Relaxed structures from a DFT study of interstitial Si in HfZrO4 (P21)

They can include metastable forms and reference structures, such as a clean host or a free molecule. Learned potentials proposed many of the starting structures, and made any amorphous part.

A periodic cell (Hf16O64SiZr16, charge -4), relaxed in r2SCAN:
97
Lattice="-0.0046 0 10.5321 10.0993 0 5.2652 -0.0023 10.1551 5.266" pbc="T T T"
O 2.164 0.657 1.964
Zr 1.032 2.521 2.51
Zr 3.845 0.016 2.853
O 2.856 3.214 3.369
O 5.229 1.288 3.896
O 0.215 6.353 3.904
O 0.409 1.148 4.054
O 0.248 3.831 4.131
O 2.912 0.617 4.646
O 2.873 5.791 4.613
O 7.943 0.632 4.677
Hf 3.82 2.532 5.062
Hf 1.18 5.06 5.457
O 6.951 2.958 5.613
O 2.113 3.164 5.972
O 2.191 8.279 5.997
O 10 1.173 6.433
O 4.777 1.21 6.483
O 4.593 3.793 6.54
O 4.922 6.362 6.507
O 2.176 5.743 7.236
O 7.01 0.279 7.326
O 2.147 0.624 7.268
O 6.714 4.518 7.576
Zr 6.013 2.509 7.676
Zr 6.25 7.711 7.699
Zr 1.18 2.515 7.787
Zr 1.142 7.596 7.795
Zr 8.803 5.125 7.998
Si 8.401 2.623 8.071
Zr 3.93 5.08 8.074
Zr 8.908 0.006 8.185
O 2.885 3.21 8.631
O 2.883 8.288 8.626
O 7.92 8.38 8.677
O 0.17 6.284 9.129
O 5.292 6.375 9.122
O 0.177 1.242 9.188
O 5.201 1.27 9.195
O 0.229 3.767 9.305
O 5.238 8.899 9.348
O 5.127 3.806 9.422
O 0.163 8.804 9.408
O 2.916 5.802 9.828
O 7.902 5.816 9.806
O 2.855 0.708 9.874
O 7.991 0.606 10.024
Hf 3.834 2.531 10.429
Hf 3.902 7.597 10.369
Hf 8.94 7.598 10.375
Hf 9.001 2.463 10.482
Hf 6.199 0.082 10.734
Hf 1.209 5.06 10.662
Hf 6.236 5.056 10.685
Hf 1.175 10.065 10.767
Hf 6.218 10.115 10.755
O 7.261 3.245 11.203
O 7.203 8.213 11.202
O 2.198 3.257 11.275
O 2.217 8.282 11.26
O 4.877 6.316 11.713
O 9.901 6.316 11.749
O 4.826 1.302 11.806
O 9.92 1.202 11.852
O 4.81 8.827 11.938
O 4.885 3.805 11.966
O 9.937 3.789 11.965
O 9.89 8.843 11.983
O 7.199 5.715 12.463
O 2.211 5.76 12.474
O 7.166 0.727 12.558
Zr 1.188 7.568 13.025
Zr 6.245 7.628 13.008
Zr 6.229 2.572 13.072
Zr 8.923 5.029 13.338
Zr 8.908 0.004 13.387
Zr 3.895 5.071 13.351
Zr 3.877 10.126 13.363
O 8.024 3.139 13.818
O 2.892 8.302 13.921
O 7.936 8.143 13.963
O 5.2 6.398 14.371
O 5.208 3.862 14.574
O 0.195 8.87 14.634
O 5.236 8.907 14.633
O 7.913 5.582 15.099
Hf 3.901 7.588 15.646
Hf 8.88 2.49 15.713
Hf 8.769 7.476 15.782
Hf 1.201 10.091 15.994
Hf 6.284 4.932 16.158
O 7.2 8.566 16.498
O 9.976 3.915 17.037
O 10.087 6.362 16.95
O 4.822 8.912 17.212
O 9.892 8.831 17.286
O 7.643 6.452 17.351

A periodic cell (Hf16O64SiZr16, charge -2), relaxed in r2SCAN:
97
Lattice="-0.0046 0 10.5321 10.0993 0 5.2652 -0.0023 10.1551 5.266" pbc="T T T"
O 2.166 0.649 1.967
Zr 1.111 2.44 2.57
Zr 3.863 0.013 2.851
O 2.89 3.192 3.368
O 5.239 1.292 3.884
O 0.197 6.364 3.924
O 0.424 1.108 4.058
O 0.292 3.832 4.123
O 2.929 0.616 4.647
O 7.931 0.579 4.6
O 2.874 5.8 4.611
Hf 3.847 2.527 5.081
Hf 1.202 5.061 5.481
O 6.97 2.902 5.646
O 2.139 3.172 5.983
O 2.201 8.292 6
O 9.978 1.166 6.415
O 4.786 1.227 6.5
O 4.943 6.353 6.517
O 4.639 3.778 6.582
O 2.19 5.759 7.237
O 7.032 0.327 7.309
O 2.15 0.634 7.257
O 6.801 4.487 7.568
Zr 6.051 2.502 7.69
Zr 6.237 7.737 7.695
Zr 1.188 2.487 7.792
Zr 1.161 7.593 7.804
Si 8.504 2.676 7.955
Zr 8.94 0.009 8.143
Zr 3.931 5.088 8.072
Zr 8.767 5.272 8.066
O 2.898 8.293 8.636
O 2.827 3.27 8.676
O 7.939 8.327 8.667
O 0.14 1.216 9.117
O 0.187 6.277 9.143
O 5.281 6.38 9.125
O 5.154 1.298 9.188
O 5.257 8.908 9.335
O 0.16 3.753 9.435
O 5.124 3.804 9.406
O 0.156 8.8 9.405
O 2.889 5.81 9.846
O 7.884 5.844 9.835
O 2.816 0.746 9.859
O 7.903 0.835 9.857
Hf 3.797 2.547 10.428
Hf 9.064 2.519 10.441
Hf 3.925 7.614 10.375
Hf 8.948 7.627 10.409
Hf 6.214 0.116 10.705
Hf 1.262 5.056 10.662
Hf 6.221 5.061 10.699
Hf 1.202 10.036 10.768
Hf 6.215 10.131 10.755
O 7.288 3.288 11.155
O 7.206 8.241 11.215
O 2.08 3.248 11.304
O 2.225 8.245 11.27
O 4.862 6.326 11.735
O 9.905 1.179 11.787
O 4.817 1.307 11.781
O 9.904 6.31 11.761
O 4.855 3.809 11.948
O 4.816 8.847 11.929
O 9.962 3.774 12.001
O 9.9 8.836 11.983
O 7.176 0.766 12.506
O 2.202 5.713 12.487
O 7.194 5.73 12.472
Zr 6.212 2.571 13.032
Zr 1.225 7.535 13.043
Zr 6.252 7.639 13.016
Zr 8.914 5.04 13.345
Zr 3.917 5.084 13.378
Zr 3.877 10.129 13.362
O 7.998 3.145 13.789
O 2.902 8.303 13.928
O 7.939 8.176 13.972
O 5.219 6.404 14.399
O 5.234 3.863 14.587
O 0.201 8.867 14.628
O 5.247 8.924 14.63
O 7.909 5.6 15.093
Hf 8.839 2.4 15.578
Hf 3.914 7.597 15.655
Hf 8.792 7.465 15.771
Hf 1.195 10.078 15.98
Hf 6.301 4.93 16.152
O 7.303 8.663 16.513
O 10.046 6.216 16.989
O 4.843 8.919 17.193
O 9.487 3.623 17.345
O 7.613 6.475 17.336
O 9.939 8.761 17.277
Zr 8.89 10.095 18.576

A periodic cell (Hf16O64SiZr16, charge -3, atomic moments summing to 0.7 μB), relaxed in r2SCAN:
97
Lattice="-0.0046 0 10.5321 10.0993 0 5.2652 -0.0023 10.1551 5.266" pbc="T T T"
O 2.168 0.641 1.966
Zr 1.084 2.467 2.543
Zr 3.858 0.011 2.854
O 2.881 3.195 3.367
O 5.238 1.286 3.887
O 0.211 6.36 3.932
O 0.417 1.121 4.049
O 0.289 3.824 4.135
O 2.923 0.613 4.648
O 7.931 0.608 4.629
O 2.877 5.793 4.619
Hf 3.838 2.527 5.075
Hf 1.192 5.06 5.473
O 6.969 2.959 5.614
O 2.131 3.162 5.979
O 2.192 8.276 6.001
O 9.99 1.155 6.419
O 4.797 1.222 6.49
O 4.918 6.364 6.523
O 4.62 3.785 6.564
O 2.175 5.74 7.245
O 7.046 0.335 7.308
O 2.151 0.626 7.261
O 6.744 4.524 7.577
Zr 6.074 2.518 7.673
Zr 6.232 7.727 7.695
Zr 1.184 2.499 7.784
Zr 1.148 7.582 7.809
Si 8.473 2.718 8.003
Zr 8.776 5.236 8.033
Zr 8.937 0.018 8.149
Zr 3.924 5.075 8.083
O 2.861 3.224 8.649
O 2.889 8.281 8.634
O 7.923 8.354 8.674
O 0.157 1.223 9.144
O 0.17 6.275 9.149
O 5.269 6.378 9.137
O 5.186 1.289 9.179
O 5.243 8.899 9.345
O 0.196 3.749 9.362
O 5.128 3.806 9.415
O 0.158 8.801 9.405
O 7.885 5.843 9.823
O 2.842 0.719 9.867
O 7.951 0.727 9.92
O 2.87 5.784 9.858
Hf 3.823 2.537 10.423
Hf 3.903 7.596 10.377
Hf 8.943 7.616 10.4
Hf 9.036 2.501 10.45
Hf 6.211 0.106 10.711
Hf 1.204 5.024 10.697
Hf 6.223 5.059 10.693
Hf 1.189 10.047 10.767
Hf 6.218 10.119 10.754
O 7.276 3.274 11.176
O 7.203 8.233 11.217
O 2.137 3.232 11.286
O 2.217 8.257 11.27
O 4.857 6.319 11.739
O 9.911 1.191 11.808
O 4.824 1.305 11.789
O 9.896 6.309 11.763
O 4.816 8.838 11.935
O 4.866 3.808 11.955
O 9.949 3.779 11.981
O 9.896 8.832 11.986
O 7.176 0.754 12.519
O 2.186 5.713 12.499
O 7.191 5.726 12.468
Zr 6.221 2.574 13.047
Zr 1.207 7.55 13.04
Zr 6.247 7.63 13.02
Zr 8.915 5.033 13.34
Zr 3.904 5.077 13.373
Zr 3.884 10.132 13.36
O 8.012 3.142 13.795
O 2.899 8.299 13.925
O 7.939 8.173 13.961
O 5.219 6.396 14.404
O 5.217 3.861 14.576
O 0.195 8.864 14.63
O 5.244 8.916 14.629
O 7.908 5.6 15.091
Hf 8.861 2.438 15.632
Hf 3.906 7.595 15.654
Hf 8.777 7.474 15.771
Hf 1.203 10.076 15.985
Hf 6.288 4.942 16.148
O 7.255 8.627 16.506
O 10.051 6.291 16.986
O 9.763 3.766 17.17
O 4.83 8.919 17.199
O 7.61 6.474 17.33
O 9.917 8.796 17.281
Zr 8.894 10.125 18.607

A periodic cell (Hf32O128SiZr32, charge +2), relaxed in r2SCAN:
193
Lattice="10.1016 -10.1551 -0.0009 -10.1016 -10.1551 0.0009 -10.097 0 -10.5312" pbc="T T T"
Hf -9.268 -15.205 -10.406
Hf -13.978 -10.152 -10.358
Hf -19.013 -10.142 -10.365
Hf -13.984 -5.126 -10.42
Hf -13.987 -15.229 -10.339
Hf -8.934 -10.13 -10.34
Hf -3.864 -10.139 -10.339
Hf -8.938 -5.068 -10.341
Si -6.648 -15.356 -10.028
O -7.805 -16.807 -9.935
O -2.855 -11.965 -9.817
O -12.964 -11.946 -9.807
O -7.898 -11.92 -9.767
O -12.984 -6.886 -9.822
O -7.906 -6.867 -9.811
O -2.863 -6.892 -9.822
O -7.89 -1.764 -9.808
O -5.495 -14.081 -9.396
O -10.311 -13.904 -9.258
O -15.318 -8.853 -9.349
O -10.3 -8.865 -9.312
O -5.244 -8.897 -9.309
O -0.165 -8.855 -9.327
O -10.327 -3.795 -9.313
O -5.25 -3.796 -9.307
O -10.303 -16.486 -9.128
O -5.221 -11.46 -9.126
O -15.334 -11.407 -9.111
O -10.285 -11.395 -9.109
O -0.177 -11.404 -9.12
O -10.303 -6.33 -9.114
O -5.236 -6.345 -9.112
O -5.321 -16.473 -9.013
O -7.77 -14.753 -8.725
O -7.909 -19.506 -8.628
O -13.004 -14.527 -8.582
O -2.991 -14.526 -8.615
O -12.997 -9.439 -8.591
O -7.948 -9.437 -8.586
O -2.871 -9.446 -8.605
O -7.954 -4.356 -8.592
Zr -8.925 -7.588 -8.05
Zr -8.909 -17.736 -8.042
Zr -13.978 -12.677 -8.038
Zr -3.807 -12.671 -8.033
Zr -8.935 -12.619 -8.02
Zr -13.961 -7.632 -8.031
Zr -3.87 -7.602 -8.047
Zr -8.92 -2.525 -8.046
Zr -11.322 -15.213 -7.673
Zr -16.337 -10.138 -7.733
Zr -11.29 -10.123 -7.718
Zr -6.238 -10.142 -7.721
Zr -1.155 -10.123 -7.732
Zr -11.307 -5.055 -7.726
Zr -6.24 -5.066 -7.72
Zr -6.187 -15.244 -7.378
O -12.25 -11.979 -7.172
O -7.196 -12.019 -7.166
O -2.158 -11.974 -7.177
O -12.275 -6.897 -7.171
O -7.209 -6.902 -7.176
O -2.144 -6.908 -7.183
O -7.218 -1.81 -7.169
O -7.223 -17.073 -7.104
O -9.879 -13.962 -6.662
O -14.983 -8.882 -6.656
O -9.921 -8.871 -6.652
O -4.863 -8.884 -6.672
O 0.216 -8.857 -6.677
O -9.932 -3.794 -6.662
O -4.821 -13.931 -6.581
O -4.871 -3.802 -6.65
O -9.901 -16.489 -6.455
O -14.953 -11.419 -6.453
O -9.885 -11.415 -6.473
O -4.852 -11.409 -6.462
O -9.921 -6.32 -6.461
O -4.845 -6.34 -6.469
O -4.853 -16.513 -6.363
O 0.188 -11.404 -6.45
O -2.2 -14.487 -5.954
O -12.309 -9.399 -5.954
O -7.239 -9.431 -5.964
O -2.177 -9.41 -5.97
O -7.279 -14.45 -5.892
O 2.854 -9.439 -5.943
O -7.253 -4.326 -5.947
O -2.192 -4.323 -5.943
Hf -6.246 -17.821 -5.361
Hf -11.273 -12.679 -5.422
Hf -1.158 -12.692 -5.411
Hf -6.203 -12.633 -5.373
Hf -11.269 -7.602 -5.422
Hf -6.213 -7.614 -5.434
Hf -1.153 -7.62 -5.43
Hf -6.219 -2.535 -5.416
Hf -13.968 -10.166 -5.08
Hf -3.851 -10.16 -5.106
Hf 1.179 -10.164 -5.072
Hf -8.922 -10.143 -5.087
Hf -8.912 -5.084 -5.078
Hf -3.899 -5.066 -5.084
Hf -8.971 -15.233 -5.038
Hf -3.845 -15.219 -5.022
O -2.857 -11.982 -4.562
O -7.914 -6.893 -4.58
O -2.824 -6.861 -4.584
O -2.826 -17 -4.524
O 2.198 -11.963 -4.534
O -7.897 -11.936 -4.539
O 2.203 -6.862 -4.528
O -2.844 -1.799 -4.549
O -0.186 -13.968 -4.057
O -10.295 -8.879 -4.061
O -5.221 -8.892 -4.083
O -0.182 -8.884 -4.056
O -5.236 -3.797 -4.051
O -5.264 -13.952 -4.023
O 4.869 -8.895 -4.042
O -0.215 -3.799 -4.047
O -0.178 -16.505 -3.854
O -10.281 -11.421 -3.869
O -5.229 -11.412 -3.857
O -5.233 -6.343 -3.898
O -0.174 -6.338 -3.859
O -5.231 -16.504 -3.817
O -0.177 -11.434 -3.838
O 4.867 -11.422 -3.846
O -2.859 -9.497 -3.359
O -7.945 -9.448 -3.353
O -2.89 -19.602 -3.331
O 2.176 -14.551 -3.282
O -7.966 -14.531 -3.308
O -2.908 -14.505 -3.304
O 2.172 -9.428 -3.335
O -2.908 -4.385 -3.321
Zr -3.8 -7.643 -2.871
Zr -3.879 -17.767 -2.771
Zr -8.922 -12.687 -2.775
Zr -3.888 -12.663 -2.769
Zr 1.194 -12.705 -2.788
Zr -8.917 -7.632 -2.812
Zr 1.181 -7.6 -2.769
Zr -3.875 -2.544 -2.791
Zr -1.224 -15.248 -2.495
Zr -11.285 -10.163 -2.476
Zr -6.245 -10.152 -2.465
Zr 3.877 -10.116 -2.464
Zr -1.192 -5.083 -2.453
Zr -6.242 -15.224 -2.433
Zr -1.16 -10.145 -2.446
Zr -6.197 -5.158 -2.415
O -7.151 -6.973 -1.993
O -2.055 -6.976 -1.962
O -2.18 -17.07 -1.907
O -7.211 -11.985 -1.907
O -2.169 -11.979 -1.9
O 2.884 -11.949 -1.897
O 2.896 -6.923 -1.896
O -2.158 -1.843 -1.916
O -4.863 -13.96 -1.375
O 0.097 -13.958 -1.412
O -9.931 -8.894 -1.407
O -4.846 -8.932 -1.437
O 0.2 -8.886 -1.374
O 5.235 -8.868 -1.377
O -4.574 -6.463 -1.352
O -4.94 -3.78 -1.363
O 0.162 -3.804 -1.383
O -4.865 -16.492 -1.17
O 0.146 -16.53 -1.215
O -9.902 -11.42 -1.191
O -4.864 -11.429 -1.184
O 0.2 -11.43 -1.174
O 5.269 -11.38 -1.205
O 0.214 -6.336 -1.18
O -2.18 -14.518 -0.652
O -7.263 -9.379 -0.72
O -2.191 -9.426 -0.682
O 2.867 -9.435 -0.672
O 7.901 -9.434 -0.693
O -2.231 -4.343 -0.702
O 2.84 -4.327 -0.678
O 2.616 -14.349 -0.608
Hf -6.095 -7.619 -0.297
Hf -1.227 -17.819 -0.171
Hf -1.218 -12.652 -0.164
Hf 3.874 -12.523 -0.182
Hf -1.177 -7.612 -0.164
Hf -1.172 -2.531 -0.17
Hf -6.229 -12.691 -0.147
Hf 3.871 -7.612 -0.141

A periodic cell (Hf32O128SiZr32, charge +4), relaxed in r2SCAN:
193
Lattice="10.1016 -10.1551 -0.0009 -10.1016 -10.1551 0.0009 -10.097 0 -10.5312" pbc="T T T"
Hf -13.98 -15.231 -10.367
Hf -8.925 -15.168 -10.4
Hf -13.991 -10.151 -10.433
Hf -8.917 -10.156 -10.368
Hf -3.869 -10.16 -10.379
Hf -19.036 -10.14 -10.415
Hf -13.94 -5.096 -10.361
Hf -8.909 -5.109 -10.366
O -7.889 -11.956 -9.823
O -12.917 -11.903 -9.829
O -2.816 -11.939 -9.813
O -12.968 -6.881 -9.797
O -7.899 -6.883 -9.838
O -2.809 -6.841 -9.827
O -7.559 -17.191 -9.745
O -15.479 -8.751 -9.619
O -7.709 -1.512 -9.6
O -5.227 -8.889 -9.377
O -10.215 -19.03 -9.335
O -10.276 -13.95 -9.339
O -5.235 -14.021 -9.313
O -10.325 -8.895 -9.349
O -10.28 -3.799 -9.329
O -5.232 -3.78 -9.313
O -10.219 -16.47 -9.179
O -0.139 -11.413 -9.153
O -15.244 -11.391 -9.12
O -10.276 -11.427 -9.114
O -5.22 -11.449 -9.132
O -10.286 -6.346 -9.125
O -5.218 -6.332 -9.136
O -5.281 -16.629 -8.868
O -13.048 -9.455 -8.666
O -7.684 -19.253 -8.568
O -12.971 -14.474 -8.623
O -7.923 -14.541 -8.631
O -2.879 -14.527 -8.62
O -7.955 -9.45 -8.623
O -2.869 -9.437 -8.64
O -7.93 -4.339 -8.625
Si -6.428 -17.949 -8.541
Zr -13.922 -12.676 -8.066
Zr -8.891 -12.69 -8.07
Zr -3.845 -12.683 -8.071
Zr -8.909 -7.615 -8.063
Zr -3.861 -7.604 -8.083
Zr -8.989 -2.584 -8.062
Zr -9.149 -17.734 -8.002
Zr -13.749 -7.661 -8.007
Zr -16.524 -10.519 -7.763
Zr -11.282 -10.162 -7.773
Zr -6.232 -10.15 -7.76
Zr -11.299 -15.205 -7.743
Zr -6.202 -15.102 -7.672
Zr -1.223 -10.189 -7.741
Zr -11.257 -5.037 -7.721
Zr -6.215 -5.048 -7.728
O -5.443 -18.746 -7.276
O -7.251 -17.071 -7.29
O -7.189 -12.012 -7.176
O -2.138 -11.996 -7.184
O -7.196 -6.89 -7.226
O -2.106 -6.915 -7.228
O -12.297 -11.909 -7.115
O -12.222 -6.798 -7.142
O -7.262 -2.029 -7.077
O -9.91 -13.969 -6.677
O -10.005 -8.895 -6.687
O -4.881 -8.874 -6.733
O 0.154 -8.909 -6.69
O -4.829 -13.933 -6.642
O -9.894 -3.813 -6.643
O -4.84 -3.745 -6.64
O -9.906 -16.497 -6.46
O -9.904 -11.426 -6.478
O -4.847 -11.414 -6.483
O 0.212 -11.435 -6.468
O -9.883 -6.344 -6.473
O -4.826 -6.322 -6.49
O -15.025 -11.301 -6.439
O -4.9 -16.507 -6.348
O -12.557 -9.212 -6.122
O -7.251 -14.481 -5.964
O -2.19 -14.478 -5.956
O 2.825 -9.518 -5.958
O -7.28 -9.395 -6.028
O -2.208 -9.4 -6.008
O -2.188 -4.327 -5.989
O -7.191 -4.397 -5.923
Hf -6.225 -7.607 -5.476
Hf -6.247 -17.833 -5.406
Hf -11.218 -12.723 -5.438
Hf -6.189 -12.684 -5.423
Hf -1.166 -12.707 -5.401
Hf -11.268 -7.577 -5.431
Hf -1.181 -7.632 -5.428
Hf -6.208 -2.568 -5.343
Hf -8.918 -15.234 -5.08
Hf -3.866 -15.248 -5.076
Hf -8.919 -10.153 -5.129
Hf -3.862 -10.159 -5.138
Hf 1.175 -10.181 -5.069
Hf -8.897 -5.088 -5.096
Hf -3.87 -5.064 -5.113
Hf -13.855 -10.295 -5.014
O -2.824 -11.948 -4.558
O -7.928 -6.898 -4.613
O -2.834 -6.856 -4.607
O 2.202 -6.877 -4.618
O -2.824 -17.002 -4.536
O -7.824 -11.889 -4.51
O 2.236 -11.935 -4.503
O -2.782 -1.843 -4.51
O -5.136 -19.084 -4.246
O -5.239 -8.912 -4.175
O -5.247 -13.99 -4.054
O -10.333 -8.905 -4.113
O -0.176 -8.887 -4.077
O -0.18 -3.818 -4.066
O -0.181 -13.966 -4.041
O -5.211 -3.816 -4.031
O -0.197 -16.498 -3.878
O -5.183 -11.47 -3.885
O -10.249 -11.442 -3.863
O -5.232 -6.354 -3.888
O -0.172 -6.353 -3.865
O -5.241 -16.55 -3.805
O 4.927 -11.471 -3.806
O -0.167 -11.433 -3.846
O 2.19 -14.482 -3.366
O -7.952 -9.408 -3.416
O -2.846 -9.418 -3.412
O 2.209 -9.401 -3.356
O -2.839 -19.622 -3.345
O -7.936 -14.532 -3.348
O -2.88 -14.524 -3.324
O -2.878 -4.394 -3.341
Zr -8.988 -7.623 -2.875
Zr -3.814 -7.619 -2.89
Zr -3.849 -17.776 -2.813
Zr -8.917 -12.724 -2.797
Zr -3.833 -12.715 -2.791
Zr 1.189 -12.691 -2.783
Zr 1.19 -7.613 -2.797
Zr -3.83 -2.575 -2.723
Zr -6.293 -10.267 -2.618
Zr -6.216 -15.234 -2.459
Zr -1.179 -15.219 -2.455
Zr -11.26 -10.171 -2.47
Zr -1.181 -10.15 -2.479
Zr 3.858 -10.193 -2.471
Zr -1.174 -5.088 -2.472
Zr -6.208 -5.016 -2.51
O -7.314 -6.788 -2.061
O -2.14 -17.06 -1.923
O -7.235 -12.022 -1.872
O -2.16 -11.967 -1.913
O 2.906 -11.991 -1.89
O -2.165 -6.898 -1.919
O 2.873 -6.879 -1.915
O -2.12 -1.832 -1.9
O -4.913 -8.953 -1.626
O 5.214 -8.905 -1.476
O -4.867 -13.966 -1.379
O 0.208 -13.973 -1.378
O -9.937 -8.891 -1.434
O 0.17 -8.882 -1.412
O -4.855 -3.821 -1.371
O 0.163 -3.81 -1.401
O -4.841 -16.514 -1.19
O 0.235 -16.516 -1.185
O -9.855 -11.427 -1.171
O -4.878 -11.441 -1.202
O 0.195 -11.424 -1.193
O 5.265 -11.445 -1.177
O -4.836 -6.354 -1.243
O 0.191 -6.349 -1.203
O -7.337 -9.438 -0.884
O -2.197 -14.475 -0.704
O 2.865 -14.496 -0.716
O -2.248 -9.376 -0.744
O 2.846 -9.42 -0.715
O 7.904 -9.406 -0.71
Hf -6.259 -7.706 -0.672
O -2.227 -4.325 -0.695
O 2.832 -4.292 -0.686
Hf -1.192 -17.771 -0.206
Hf -6.205 -12.698 -0.163
Hf -1.174 -12.682 -0.166
Hf 3.887 -12.704 -0.152
Hf -1.161 -7.615 -0.189
Hf 3.874 -7.625 -0.189
Hf -1.169 -2.541 -0.165

A periodic cell (Hf32O128SiZr32), relaxed in r2SCAN:
193
Lattice="10.1016 -10.1551 -0.0009 -10.1016 -10.1551 0.0009 -10.097 0 -10.5312" pbc="T T T"
Hf -13.972 -15.222 -10.358
Hf -8.948 -15.197 -10.387
Hf -19.058 -10.218 -10.369
Hf -13.967 -10.17 -10.378
Hf -8.932 -10.124 -10.365
Hf -3.877 -10.14 -10.37
Hf -13.933 -5.07 -10.371
Hf -8.927 -5.066 -10.36
O -8.048 -17.007 -10.01
O -2.859 -11.961 -9.854
O -7.955 -1.911 -9.904
O -12.961 -11.959 -9.837
O -7.894 -11.911 -9.844
O -13.019 -6.862 -9.79
O -7.907 -6.867 -9.838
O -2.865 -6.885 -9.849
O -15.282 -8.857 -9.391
O -0.238 -8.892 -9.355
O -5.223 -13.968 -9.324
O -10.308 -13.938 -9.326
O -10.305 -8.863 -9.329
O -5.251 -8.874 -9.335
O -10.306 -3.811 -9.337
O -5.246 -3.795 -9.331
O -10.326 -16.489 -9.173
O -0.252 -11.451 -9.174
O -15.355 -11.402 -9.133
O -10.284 -11.403 -9.139
O -5.231 -11.417 -9.133
O -10.304 -6.337 -9.135
O -5.235 -6.334 -9.13
O -5.526 -16.569 -9.032
O -7.913 -14.423 -8.668
O -13.001 -14.527 -8.606
O -2.897 -14.516 -8.6
O -12.974 -9.488 -8.592
O -2.907 -9.469 -8.603
O -7.95 -9.436 -8.609
O -7.953 -4.377 -8.598
O -8.158 -19.986 -8.531
Zr -9 -17.869 -8.152
Si -6.462 -17.713 -8.145
Zr -13.977 -12.675 -8.059
Zr -8.917 -12.653 -8.079
Zr -3.829 -12.635 -8.083
Zr -8.92 -7.59 -8.07
Zr -3.871 -7.6 -8.069
Zr -8.912 -2.492 -8.084
Zr -13.937 -7.703 -7.971
Zr -11.279 -15.227 -7.74
Zr -6.235 -14.933 -7.651
Zr -1.18 -10.151 -7.74
Zr -16.339 -10.147 -7.687
Zr -11.258 -10.146 -7.708
Zr -6.229 -10.126 -7.744
Zr -11.275 -5.054 -7.725
Zr -6.236 -5.062 -7.733
O -7.376 -16.682 -7.15
O -12.247 -11.998 -7.191
O -7.167 -11.995 -7.205
O -2.142 -11.98 -7.189
O -12.246 -6.9 -7.156
O -7.199 -6.913 -7.201
O -2.168 -6.913 -7.198
O -7.201 -1.868 -7.174
O -9.899 -13.967 -6.691
O -9.885 -8.867 -6.663
O -4.871 -8.854 -6.679
O 0.171 -8.887 -6.66
O -9.906 -3.785 -6.677
O -4.858 -3.809 -6.668
O -4.807 -13.85 -6.614
O -9.94 -16.505 -6.472
O -4.868 -16.401 -6.453
O -14.969 -11.44 -6.46
O -9.875 -11.421 -6.472
O -4.837 -11.358 -6.472
O 0.194 -11.413 -6.468
O -14.721 -8.981 -6.471
O -9.896 -6.327 -6.481
O -4.855 -6.334 -6.461
O -2.18 -14.485 -5.955
O -7.24 -9.422 -5.964
O -2.198 -9.404 -5.98
O -7.236 -4.352 -5.956
O -2.188 -4.346 -5.967
O -7.252 -14.354 -5.934
O -12.2 -9.469 -5.916
O 2.873 -9.379 -5.944
Hf -11.254 -12.706 -5.451
Hf -6.126 -17.8 -5.422
Hf -1.164 -12.682 -5.432
Hf -6.191 -12.598 -5.398
Hf -11.269 -7.608 -5.434
Hf -6.228 -7.604 -5.441
Hf -1.174 -7.607 -5.446
Hf -6.218 -2.547 -5.433
Hf -8.901 -15.261 -5.13
Hf -3.86 -15.204 -5.076
Hf -8.928 -10.134 -5.094
Hf -3.862 -10.121 -5.103
Hf 1.174 -10.145 -5.098
Hf -8.927 -5.063 -5.111
Hf -3.869 -5.073 -5.101
Hf -13.925 -10.192 -5.04
O -2.851 -17.029 -4.565
O -2.841 -11.935 -4.566
O 2.211 -11.937 -4.568
O -7.92 -6.873 -4.59
O -2.843 -6.869 -4.561
O 2.253 -6.886 -4.584
O -2.83 -1.855 -4.559
O -7.879 -11.898 -4.546
O -5.25 -13.931 -4.056
O -0.189 -13.942 -4.066
O -10.29 -8.868 -4.052
O -5.245 -8.872 -4.086
O -0.193 -8.873 -4.072
O -5.239 -3.807 -4.059
O -0.171 -3.818 -4.095
O 4.849 -8.876 -4.005
O -5.203 -16.482 -3.851
O -0.201 -16.48 -3.893
O -10.28 -11.424 -3.875
O -5.209 -11.397 -3.862
O -0.174 -11.405 -3.866
O -5.228 -6.338 -3.858
O -0.153 -6.347 -3.868
O 4.889 -11.424 -3.849
O -7.947 -14.539 -3.353
O 2.159 -14.514 -3.352
O -2.879 -19.595 -3.325
O -2.892 -14.501 -3.334
O 2.146 -9.46 -3.334
O -7.948 -9.425 -3.341
O -2.885 -9.423 -3.344
O -2.888 -4.387 -3.334
Zr -3.869 -17.752 -2.783
Zr -8.918 -12.7 -2.818
Zr -3.857 -12.672 -2.789
Zr 1.191 -12.667 -2.805
Zr -8.961 -7.589 -2.824
Zr -3.874 -7.602 -2.801
Zr 1.206 -7.609 -2.804
Zr -3.86 -2.541 -2.788
Zr -6.231 -15.215 -2.472
Zr -1.177 -15.2 -2.475
Zr -6.253 -10.165 -2.501
Zr -11.274 -10.147 -2.465
Zr -1.175 -10.125 -2.47
Zr 3.873 -10.139 -2.457
Zr -1.166 -5.082 -2.491
Zr -6.231 -5.049 -2.477
O -7.215 -6.912 -1.999
O -2.164 -17.042 -1.93
O -7.199 -12.006 -1.946
O -2.156 -11.96 -1.919
O 2.9 -11.986 -1.923
O -2.178 -6.889 -1.902
O 2.902 -6.906 -1.93
O -2.162 -1.828 -1.921
O -4.914 -8.887 -1.456
O -4.866 -13.953 -1.4
O 0.175 -13.929 -1.407
O -9.926 -8.871 -1.406
O 0.163 -8.856 -1.399
O 5.238 -8.877 -1.384
O -4.864 -3.803 -1.397
O 0.166 -3.81 -1.417
O 0.171 -16.461 -1.257
O -4.856 -16.489 -1.198
O -9.913 -11.438 -1.231
O -4.857 -11.417 -1.208
O 0.197 -11.397 -1.205
O 5.239 -11.417 -1.194
O -4.886 -6.34 -1.16
O 0.185 -6.337 -1.196
O -2.2 -14.477 -0.702
O 2.842 -14.477 -0.725
O -7.275 -9.455 -0.684
O -2.221 -9.385 -0.702
O 2.841 -9.392 -0.708
O 7.897 -9.407 -0.708
O 2.854 -4.354 -0.709
O -2.215 -4.342 -0.703
Hf -6.322 -7.653 -0.304
Hf -1.184 -17.744 -0.198
Hf -6.224 -12.702 -0.177
Hf -1.174 -12.676 -0.169
Hf 3.867 -12.686 -0.172
Hf -1.199 -7.592 -0.154
Hf 3.876 -7.599 -0.169
Hf -1.173 -2.54 -0.178
